Relaxed structures: Im-3m Li(100) on Im-3m Cs(100)

13 cells of Li(100) on 4 of Cs(100), with [032] along [001]; the film is strained by −1.6% and −1.6% in the plane and +3.2% along its normal. The learned potential PET-MAD placed the film on the substrate, for up to three pairs of terminations. DFT then relaxed up to 6 Å on each side of the interface, with the rest of the substrate held and the rest of the film rigid, and the same atoms of each slab alone.

The interface (Cs16Li91), relaxed in r2SCAN+rVV10:
107
Lattice="12.3211 0 0 0 12.3211 0 0 0 36" pbc="T T F"
Cs 3.081 3.079 6.552
Cs 9.242 3.079 6.552
Cs 3.081 9.239 6.552
Cs 9.242 9.239 6.552
Cs 0.001 6.155 9.63
Cs 6.162 6.155 9.63
Cs 0.001 12.316 9.63
Cs 6.162 12.316 9.63
Cs 9.25 3.057 12.484
Cs 3.124 3.086 12.703
Cs 9.218 9.268 12.851
Cs 3.126 9.255 13.141
Cs 12.145 5.957 15.423
Cs 12.308 0.119 15.495
Cs 6.268 6.072 15.539
Cs 6.37 0.285 15.558
Li 3.978 9.016 18.516
Li 8.559 9.881 18.497
Li 3.008 1.328 18.564
Li 0.088 3.225 18.587
Li 9.476 5.191 18.623
Li 2.184 6.137 18.596
Li 11.439 8.161 18.621
Li 10.339 0.444 18.744
Li 7.687 2.381 18.731
Li 4.84 4.136 18.706
Li 1.134 10.745 18.74
Li 6.768 7.159 18.954
Li 5.738 11.733 18.98
Li 11.984 5.678 20.418
Li 0.561 0.88 20.478
Li 10.086 2.846 20.541
Li 2.433 3.732 20.494
Li 1.555 8.421 20.526
Li 10.967 10.407 20.535
Li 5.297 1.846 20.611
Li 7.187 4.708 20.605
Li 4.362 6.599 20.58
Li 9.173 7.577 20.576
Li 3.377 11.311 20.627
Li 8.133 12.237 20.617
Li 6.268 9.439 20.679
Li 10.538 0.455 22.386
Li 2.902 1.387 22.388
Li 7.706 2.327 22.382
Li 0.105 3.288 22.37
Li 4.8 4.22 22.393
Li 9.614 5.19 22.372
Li 1.981 6.081 22.393
Li 6.756 7.057 22.422
Li 11.515 8.014 22.387
Li 3.871 8.945 22.418
Li 8.654 9.901 22.435
Li 1.012 10.831 22.382
Li 5.764 11.813 22.444
Li 0.573 0.903 24.305
Li 5.312 1.851 24.305
Li 10.051 2.798 24.305
Li 2.468 3.746 24.305
Li 7.207 4.694 24.305
Li 11.946 5.642 24.305
Li 4.364 6.589 24.305
Li 9.103 7.537 24.305
Li 1.521 8.485 24.305
Li 6.26 9.433 24.305
Li 10.998 10.381 24.305
Li 3.416 11.328 24.305
Li 8.155 12.276 24.305
Li 10.522 0.431 26.042
Li 2.94 1.379 26.042
Li 7.679 2.327 26.042
Li 0.097 3.275 26.042
Li 4.835 4.222 26.042
Li 9.574 5.17 26.042
Li 1.992 6.118 26.042
Li 6.731 7.066 26.042
Li 11.47 8.013 26.042
Li 3.888 8.961 26.042
Li 8.627 9.909 26.042
Li 1.044 10.857 26.042
Li 5.783 11.805 26.042
Li 0.57 0.909 27.789
Li 5.309 1.857 27.789
Li 10.048 2.804 27.789
Li 2.466 3.752 27.789
Li 7.205 4.7 27.789
Li 11.943 5.648 27.789
Li 4.361 6.596 27.789
Li 9.1 7.543 27.789
Li 1.518 8.491 27.789
Li 6.257 9.439 27.789
Li 10.996 10.387 27.789
Li 3.413 11.335 27.789
Li 8.152 12.282 27.789
Li 10.519 0.437 29.692
Li 2.937 1.385 29.692
Li 7.676 2.333 29.692
Li 0.094 3.28 29.692
Li 4.832 4.228 29.692
Li 9.571 5.176 29.692
Li 1.989 6.124 29.692
Li 6.728 7.071 29.692
Li 11.467 8.019 29.692
Li 3.885 8.967 29.692
Li 8.624 9.915 29.692
Li 1.041 10.863 29.692
Li 5.78 11.81 29.692

The strained slab of Im-3m Li(100) alone (Li91), relaxed in r2SCAN+rVV10:
91
Lattice="12.3211 0 0 0 12.3211 0 0 0 24" pbc="T T F"
Li 10.521 0.431 6.574
Li 2.941 1.383 6.577
Li 7.68 2.326 6.591
Li 0.097 3.278 6.566
Li 4.838 4.225 6.578
Li 9.571 5.17 6.581
Li 1.995 6.123 6.563
Li 6.73 7.069 6.585
Li 11.466 8.015 6.569
Li 3.892 8.968 6.582
Li 8.623 9.912 6.579
Li 1.044 10.859 6.575
Li 5.786 11.811 6.591
Li 11.952 5.644 8.45
Li 0.571 0.91 8.452
Li 5.305 1.86 8.462
Li 10.06 2.8 8.457
Li 2.462 3.755 8.451
Li 7.205 4.697 8.461
Li 4.354 6.59 8.456
Li 9.107 7.542 8.457
Li 1.515 8.482 8.452
Li 6.26 9.435 8.463
Li 10.999 10.381 8.454
Li 3.409 11.334 8.459
Li 8.163 12.275 8.463
Li 10.531 0.428 10.218
Li 2.937 1.38 10.216
Li 7.684 2.325 10.211
Li 0.101 3.275 10.22
Li 4.834 4.223 10.217
Li 9.581 5.168 10.213
Li 1.992 6.116 10.222
Li 6.732 7.062 10.211
Li 11.475 8.009 10.218
Li 3.887 8.959 10.213
Li 8.632 9.905 10.218
Li 1.045 10.854 10.214
Li 5.785 11.805 10.21
Li 0.575 0.901 11.993
Li 5.313 1.849 11.993
Li 10.052 2.796 11.993
Li 2.47 3.744 11.993
Li 7.209 4.692 11.993
Li 11.948 5.64 11.993
Li 4.366 6.588 11.993
Li 9.104 7.535 11.993
Li 1.522 8.483 11.993
Li 6.261 9.431 11.993
Li 11 10.379 11.993
Li 3.418 11.326 11.993
Li 8.157 12.274 11.993
Li 10.524 0.429 13.73
Li 2.942 1.377 13.73
Li 7.68 2.325 13.73
Li 0.098 3.273 13.73
Li 4.837 4.22 13.73
Li 9.576 5.168 13.73
Li 1.994 6.116 13.73
Li 6.733 7.064 13.73
Li 11.472 8.011 13.73
Li 3.889 8.959 13.73
Li 8.628 9.907 13.73
Li 1.046 10.855 13.73
Li 5.785 11.803 13.73
Li 0.572 0.907 15.477
Li 5.311 1.855 15.477
Li 10.05 2.803 15.477
Li 2.467 3.75 15.477
Li 7.206 4.698 15.477
Li 11.945 5.646 15.477
Li 4.363 6.594 15.477
Li 9.102 7.541 15.477
Li 1.52 8.489 15.477
Li 6.258 9.437 15.477
Li 10.997 10.385 15.477
Li 3.415 11.333 15.477
Li 8.154 12.28 15.477
Li 10.521 0.435 17.38
Li 2.939 1.383 17.38
Li 7.678 2.331 17.38
Li 0.095 3.278 17.38
Li 4.834 4.226 17.38
Li 9.573 5.174 17.38
Li 1.991 6.122 17.38
Li 6.73 7.069 17.38
Li 11.469 8.017 17.38
Li 3.886 8.965 17.38
Li 8.625 9.913 17.38
Li 1.043 10.861 17.38
Li 5.782 11.808 17.38
